Relaxed structures: amorphous Sn52Ga28In20 oxide

A learned potential made each cell by melting and quenching, and DFT then relaxed it at 0 K.

A cell of the glass, with its volume free (Ga10In8O65Sn19), relaxed in r2SCAN+rVV10:
102
Lattice="10.8388 0 0 0 10.8388 0 0 0 10.8388" pbc="T T T"
O 8.61 9.471 0.106
Sn 2.82 1.475 0.161
O 10.619 5.711 0.217
Ga 0.032 3.868 0.343
O 8.196 6.492 0.354
In 1.801 6.654 0.408
O 1.41 10.772 0.517
O 1.139 2.468 0.71
O 3.1 8.198 0.681
Sn 6.282 5.838 0.831
O 4.261 5.58 0.879
O 0.244 8.206 0.891
O 3.825 10.723 0.902
In 5.714 0.805 1.028
Ga 8.309 3.011 1.353
Ga 9.632 7.063 1.405
O 7.706 1.279 1.464
O 10.082 10.799 1.843
O 3.338 2.653 1.917
O 6.868 3.997 1.878
O 1.697 5.156 1.906
Ga 3.467 4.493 2.037
In 2.376 9.628 2.029
O 6.213 9.721 2.084
Sn 8.187 10.182 2.067
O 10.042 3.473 2.241
In 0.273 1.639 2.372
O 8.7 8.344 2.651
O 6.489 6.32 2.806
O 9.802 6.191 3.041
O 5.108 1.088 3.12
O 1.95 0.825 3.53
Sn 0.385 4.915 3.54
O 3.647 9.063 3.629
O 4.495 4.38 3.695
Ga 6.456 4.502 3.685
Sn 3.532 2.085 3.828
O 0.95 9.231 3.863
Sn 7.868 7.212 4.044
Sn 5.526 10.069 3.959
O 7.719 10.7 4.036
O 1.9 3.612 4.146
O 2.086 6.269 4.337
O 10.256 1.442 4.356
O 6.929 2.798 4.699
Sn 2.288 8.14 4.892
O 6.252 8.358 4.88
Sn 0.736 0.044 4.986
O 7.34 5.497 5.02
Sn 8.4 1.328 5.21
O 10.155 4.657 5.207
Sn 3.191 4.854 5.333
O 4.547 0.367 5.4
O 3.852 2.885 5.712
O 8.916 7.521 5.774
Sn 5.71 2.294 6.303
O 4.535 6.013 6.351
O 3.582 8.525 6.36
O 10.189 10.532 6.421
O 7.009 0.756 6.488
Ga 10.473 3.522 6.526
Ga 5.479 7.837 6.522
O 0.919 8.053 6.479
O 1.995 10.795 6.589
O 1.876 4.813 6.841
In 8.291 5.693 6.843
O 9.1 2.291 6.851
O 0.932 2.298 6.974
Sn 9.891 8.605 7.171
Sn 3.979 10.537 7.226
O 6.192 3.858 7.483
O 5.604 9.398 7.577
O 6.677 6.817 7.723
O 4.855 1.401 7.931
O 9.527 4.415 8.017
Sn 0.644 0.557 8.069
In 2.256 8.022 8.115
Sn 2.201 3.404 8.194
O 8.353 9.337 8.219
Sn 5.129 5.594 8.341
O 9.481 6.981 8.401
In 6.957 0.003 8.451
O 3.933 4.026 8.832
O 0.353 9.476 8.82
Ga 8.935 2.579 8.883
O 4.088 7.241 8.883
O 3.164 9.776 8.931
O 2.24 1.53 9.044
Ga 10.632 5.672 9.117
O 7.243 1.939 9.244
O 1.402 6.599 9.22
O 10.043 1.037 9.338
Ga 5.644 2.976 9.263
O 0.787 4.02 9.413
In 7.79 7.898 9.643
O 6.233 4.781 9.881
Sn 4.508 8.877 10.248
O 5.934 10.289 10.165
O 4.712 2.183 10.647
O 9.149 3.362 10.597
O 5.989 7.603 10.659
Sn 10.525 9.973 10.776

A cell of the glass, with its volume free (Ga11In7O65Sn19), relaxed in r2SCAN+rVV10:
102
Lattice="10.8475 0 0 0 10.8475 0 0 0 10.8475" pbc="T T T"
O 10.537 1.861 0.111
O 7.627 6.276 0.069
O 1.335 8.915 0.111
O 4.003 8.983 0.105
O 2.355 6.044 0.28
Ga 5.344 10.436 0.38
O 8.41 3.18 0.731
Sn 10.845 10.424 0.717
O 3.915 2.925 1.027
Ga 2.644 4.316 1.001
O 10.44 6.191 1.005
Sn 6.211 7.462 1.032
Sn 2.748 7.823 1.114
O 9.551 8.932 1.056
O 6.695 9.402 1.09
In 6.201 3.052 1.24
Ga 2.895 1.286 1.583
O 1.144 3.244 1.67
O 4.369 0.183 1.814
O 1.299 0.294 2.021
O 9.422 0.51 2
Sn 9.928 2.463 1.999
O 4.497 7.006 1.971
Ga 0.138 6.471 2.715
O 7.445 7.59 2.67
In 8.274 9.648 2.684
O 6.378 4.716 2.772
O 2.942 4.852 2.787
O 1.696 7.621 2.777
O 6.055 2.01 3.063
O 8.703 3.213 3.437
O 3.036 1.751 3.465
Sn 1.876 3.375 3.628
In 4.635 5.579 3.634
O 0.341 4.906 3.747
Sn 4.977 0.37 3.753
O 0.115 2.305 3.877
O 4.598 9.28 3.948
O 9.722 7.016 3.958
O 10.047 9.544 4.081
O 7.004 10.579 4.096
Sn 6.85 3.418 4.299
In 0.426 0.322 4.356
Sn 7.808 6.701 4.389
In 2.891 8.396 4.467
Ga 9.904 3.911 4.693
O 5.956 6.59 4.958
O 2.082 10.192 5.054
O 5.092 3.963 5.201
O 8.215 4.903 5.31
O 3.492 6.403 5.415
O 2.045 3.981 5.492
O 1.321 7.546 5.488
Ga 7.647 0.497 5.625
Sn 10.294 8.204 5.6
O 4.671 0.947 5.695
O 8.218 8.162 5.834
O 9.445 0.653 5.869
O 7.015 2.222 5.89
Ga 1.716 5.814 5.991
O 1.026 1.287 6.458
Ga 4.973 2.657 6.526
O 10.247 3.621 6.474
Ga 5.003 6.25 6.509
In 2.917 0.393 6.647
O 10.356 6.424 6.638
Ga 1.357 3.135 7.055
O 10.789 9.432 7.218
O 7.21 10.409 7.222
O 5.374 7.978 7.338
Sn 9.155 5.087 7.385
Sn 10.31 0.607 7.647
O 3.172 2.443 7.568
O 1.671 4.984 7.654
Sn 7.378 8.414 7.664
O 5.09 5.009 7.812
O 7.631 6.393 7.879
O 5.591 2.141 8.212
O 2.883 9.831 8.181
O 0.225 2.393 8.549
O 7.877 3.949 8.57
Sn 6.764 0.718 8.843
O 8.689 1.272 8.846
O 2.53 7.364 8.766
Sn 1.147 8.922 8.848
Sn 4.261 8.48 8.973
Sn 6.452 5.408 9.244
O 10.176 4.829 9.312
O 10.817 7.304 9.28
O 8.377 8.685 9.334
O 5.6 10.005 9.325
Sn 1.255 5.706 9.434
O 0.174 10.625 9.469
In 4.126 2.728 9.613
Sn 9.251 3.042 9.758
O 2.128 3.836 10.01
O 5.433 7.08 9.955
Ga 1.286 2.135 10.055
O 2.738 1.14 10.438
O 5.558 4.142 10.433
O 6.154 1.271 10.723
Sn 9.325 7.372 10.654

A cell of the glass, with its volume free (Ga11In7O65Sn19), relaxed in r2SCAN+rVV10:
102
Lattice="10.8231 0 0 0 10.8231 0 0 0 10.8231" pbc="T T T"
In 7.991 2.484 0.099
Ga 7.077 10.161 0.282
O 6.558 6.29 0.425
O 9.09 5.33 0.549
Sn 2.915 7.73 0.539
Sn 0.087 9.916 0.487
Sn 8.283 7.299 0.733
O 0.988 1.108 0.823
O 10.238 7.977 0.909
O 1.928 9.359 0.949
O 6.084 3.13 0.957
O 3.403 4.619 1.081
O 4.065 1.408 1.189
O 7.597 0.755 1.511
O 7.219 8.817 1.656
O 9.232 2.795 1.817
In 5.373 5.211 1.81
O 4.493 7.455 1.799
Ga 2.402 1.398 1.996
O 10.233 10.364 2.316
In 5.826 1.528 2.439
O 1.956 7.012 2.353
Sn 9.038 4.682 2.534
Ga 0.08 7.232 2.551
Sn 2.189 5.023 2.672
O 0.164 5.282 2.666
O 8.845 6.811 2.738
Ga 5.562 8.603 2.697
Sn 9.006 1.05 3.009
O 7.048 4.617 2.978
O 2.135 2.978 3.066
O 5.244 10.352 3.125
O 2.365 0.107 3.331
O 3.988 4.897 3.638
Ga 0.638 10.352 3.824
O 7.442 1.996 3.98
O 10.657 1.334 4.105
O 4.736 1.957 4.128
O 10.665 8.361 4.062
O 6.229 7.709 4.177
In 8.318 8.276 4.221
O 8.369 10.343 4.367
O 9.146 4.352 4.515
Sn 4.024 0.057 4.699
Sn 3.378 3.248 4.716
Ga 7.321 3.797 4.731
O 1.666 4.844 5.081
O 3.456 9.124 5.294
Ga 10.627 4.84 5.542
O 6.095 4.854 5.633
O 2.749 1.507 5.719
O 0.763 10.15 5.684
In 7.465 0.698 5.856
Sn 5.908 6.836 6.039
Ga 0.2 8.374 5.971
O 5.508 0.121 6.136
In 0.476 1.413 6.077
O 7.802 7.466 6.147
O 10.238 6.511 6.19
O 7.467 2.837 6.452
Ga 2.715 5.428 6.547
O 3.973 6.724 6.459
O 10.548 3.38 6.636
O 3.724 3.797 6.645
O 1.639 7.637 6.857
O 9.437 1.044 7.093
Sn 3.354 8.699 7.213
O 9.74 8.819 7.323
Ga 3.233 1.651 7.615
In 5.838 3.891 7.629
O 5.367 8.454 7.66
Sn 8.901 6.925 7.757
O 7.481 10.496 7.818
O 1.408 1.75 7.893
Sn 8.971 2.994 7.856
O 6.439 6 7.947
O 3.571 10.598 8.018
O 5.014 1.86 8.189
O 1.965 5.363 8.233
Sn 5.584 10.531 8.328
O 9.302 4.963 8.442
Sn 9.361 10.385 8.488
Ga 1.426 7.174 8.695
O 7.357 3.157 9.064
O 10.473 7.1 9.115
O 2.629 8.434 9.164
O 0.36 10.582 9.407
O 4.804 4.177 9.489
Sn 5.875 7.219 9.48
O 7.959 7.601 9.489
O 9.718 2.144 9.602
O 2.917 2.473 9.73
Sn 0.923 1.841 9.804
Sn 2.917 4.721 9.945
Sn 10.542 5.317 10.039
O 6.248 0.795 10.142
O 4.069 6.569 10.092
O 5.756 9.191 10.089
Sn 4.86 2.295 10.319
O 0.94 3.829 10.363
O 8.869 10.093 10.441
O 1.557 6.283 10.587

A cell of the glass, with its volume free (Ga10In8O65Sn19), relaxed in r2SCAN+rVV10:
102
Lattice="10.8676 0 0 0 10.8676 0 0 0 10.8676" pbc="T T T"
O 0.667 8.684 0.043
Sn 9.942 3.004 0.175
Sn 7.225 10.542 0.34
Sn 7.539 5.856 0.393
Ga 0.261 10.381 0.741
O 9.354 6.589 0.943
O 10.518 1.25 1.002
O 1.637 6.2 1.068
Sn 5.178 8.172 1.057
O 2.357 2.172 1.259
Sn 2.085 8.139 1.447
O 5.343 10.171 1.398
O 0.253 4.068 1.499
O 6.389 4.462 1.516
Sn 3.617 0.485 1.61
Sn 6.923 2.514 1.728
O 1.973 10.174 1.717
In 4.002 3.914 1.82
O 8.834 2.894 1.901
O 6.647 7.064 1.905
O 7.623 0.513 2.1
O 5.017 2.011 2.148
Sn 10.849 5.953 2.292
O 10.071 9.928 2.365
O 3.817 8.033 2.623
Sn 9.492 0.948 2.754
Ga 1.31 3.039 2.779
O 0.964 7.647 2.989
O 4.31 5.346 3.319
Ga 6.007 5.984 3.295
O 0.234 1.794 3.553
O 3.031 3.182 3.577
O 3.636 0.445 3.668
O 9.551 6.477 3.738
O 6.948 2.509 3.805
O 1.106 4.841 3.9
In 10.364 8.627 4.03
Sn 5.216 1.566 4.392
O 5.837 7.547 4.464
Ga 4.005 7.894 4.493
O 7.153 5.405 4.603
Ga 2.947 4.759 4.656
O 9.106 0.777 4.778
O 8.546 8.922 5.047
O 9.513 3.526 5.063
O 6.32 0.04 5.219
O 0.709 10.011 5.191
Sn 2.411 0.173 5.393
Ga 10.465 1.905 5.407
Sn 7.571 3.655 5.437
In 10.481 5.486 5.384
O 3.174 6.505 5.475
O 1.49 1.981 5.65
Sn 7.51 7.292 5.58
O 3.646 9.32 5.579
O 5.62 3.147 5.768
O 0.258 7.442 5.754
Ga 8.048 10.555 5.834
O 4.038 1.147 6.086
O 3.046 3.944 6.409
O 8.686 6.052 6.567
Sn 0.942 8.822 6.924
In 5.209 10.222 6.864
O 6.829 8.533 7.038
O 0.17 4.571 7.193
Ga 3.278 6.54 7.337
O 10.601 1.682 7.353
Sn 4.437 2.73 7.386
Sn 1.338 3.029 7.415
O 7.982 3.505 7.442
O 2.073 10.461 7.418
O 8.203 0.312 7.588
O 5.089 6.352 7.869
O 5.687 1.197 7.989
O 2.248 7.879 8.114
O 10.284 9.186 8.168
In 9.222 5.102 8.348
O 2.8 2.278 8.528
O 2.891 5.245 8.585
O 4.814 9.241 8.609
Sn 9.953 0.268 8.683
Sn 7.206 2.204 8.773
O 5.571 3.657 8.821
Sn 6.198 7.755 8.794
In 2.853 9.668 9.294
O 10.715 6.145 9.355
O 7.989 6.817 9.356
Ga 4.596 5.11 9.472
O 9.035 1.847 9.609
O 0.854 0.294 9.819
O 0.737 3.221 9.797
In 9.825 7.918 9.986
In 1.546 5.224 10.138
Ga 2.059 1.777 10.233
O 8.448 4.262 10.268
O 5.629 6.404 10.449
O 9.052 10.042 10.398
O 3.463 0.483 10.452
O 6.658 8.753 10.576
O 6.664 1.566 10.697
O 3.523 4.398 10.83
O 3.49 8.24 10.846

A cell of the glass, with its volume free (Ga11In7O65Sn19), relaxed in r2SCAN+rVV10:
102
Lattice="10.8548 0 0 0 10.8548 0 0 0 10.8548" pbc="T T T"
O 7.287 0.941 0.005
O 8.296 4.204 0.026
O 3.594 7.599 0.136
O 7.253 8.089 0.196
Ga 2.503 10.75 0.175
Ga 9.05 0.533 0.364
O 5.872 3.331 0.651
Sn 10.065 5.314 0.754
Ga 1.666 7.921 0.82
O 1.18 6.153 0.852
O 5.427 9.726 1.043
Ga 0.652 2.247 1.105
O 3.823 0.943 1.158
Sn 5.374 7.669 1.201
Sn 3.928 2.979 1.338
O 3.685 5.012 1.31
Sn 6.947 4.886 1.357
Sn 8.937 8.212 1.438
O 9.663 1.937 1.485
O 2.476 9.535 1.618
O 8.822 10.198 1.843
O 8.585 6.184 1.868
O 0.135 8.477 2.021
O 1.951 3.125 2.092
Ga 1.892 5.01 2.116
O 0.662 0.637 2.549
O 10.695 4.892 2.647
O 5.908 6.16 2.557
Sn 4.354 10.456 2.63
O 7.389 8.288 2.829
O 7.617 3.823 2.998
O 4.501 8.32 3.034
Ga 9.955 1.308 3.243
O 5.924 0.621 3.307
O 4.443 3.004 3.304
Sn 1.241 9.777 3.307
In 7.467 10.192 3.569
O 2.662 5.575 3.678
Sn 9.29 4.509 4.06
O 3.052 10.638 4.084
In 6.264 2.68 4.21
O 10.343 2.789 4.215
Ga 3.431 7.175 4.155
Sn 6.708 7.1 4.281
O 8.673 0.716 4.447
O 1.826 8.074 4.391
In 3.222 3.884 4.787
O 8.119 5.933 5.04
O 4.949 6.799 5.222
O 9.764 8.343 5.236
O 0.703 10.399 5.185
O 6.952 8.868 5.347
O 1.928 2.461 5.468
O 8.051 3.429 5.558
O 5.175 3.953 5.808
O 10.402 4.751 5.919
O 6.348 1.495 5.988
Ga 0.247 2.953 5.951
In 2.462 0.424 6.082
Ga 8.225 1.539 6.127
Sn 0.75 8.556 6.097
O 2.852 5.463 6.275
Sn 8.502 9.045 6.594
O 9.855 2.026 6.937
Sn 4.755 5.706 6.958
Sn 8.306 4.776 7.053
O 2.524 9.019 7.058
O 8.314 0.044 7.31
O 3.746 1.562 7.274
Sn 5.447 2.591 7.459
In 1.17 5.41 7.52
O 6.788 6.039 7.502
O 10.435 9.523 7.533
O 0.284 7.217 7.559
O 1.262 0.667 7.892
O 0.957 3.427 8.049
O 7.293 3.269 8.216
Sn 10.165 0.507 8.293
O 4.751 7.279 8.293
O 8.492 7.878 8.254
O 4.592 4.287 8.357
O 9.617 5.016 8.524
In 2.435 2.086 8.842
O 6.237 9.373 8.816
Sn 3.077 8.299 8.888
O 2.394 6.33 8.975
Sn 6.687 7.444 9.138
Sn 10.353 8.276 9.145
Ga 10.27 3.437 9.184
O 5.532 1.683 9.285
O 9.45 1.849 9.605
O 3.657 10.193 9.672
O 1.335 8.753 9.993
O 9.73 10.115 9.964
Ga 7.093 2.695 10.088
In 3.789 5.282 10.108
Sn 5.693 10.716 10.106
O 3.167 3.219 10.333
O 1.269 1.137 10.589
O 5.858 6.079 10.617
O 9.798 7.168 10.684
O 0.239 3.809 10.805
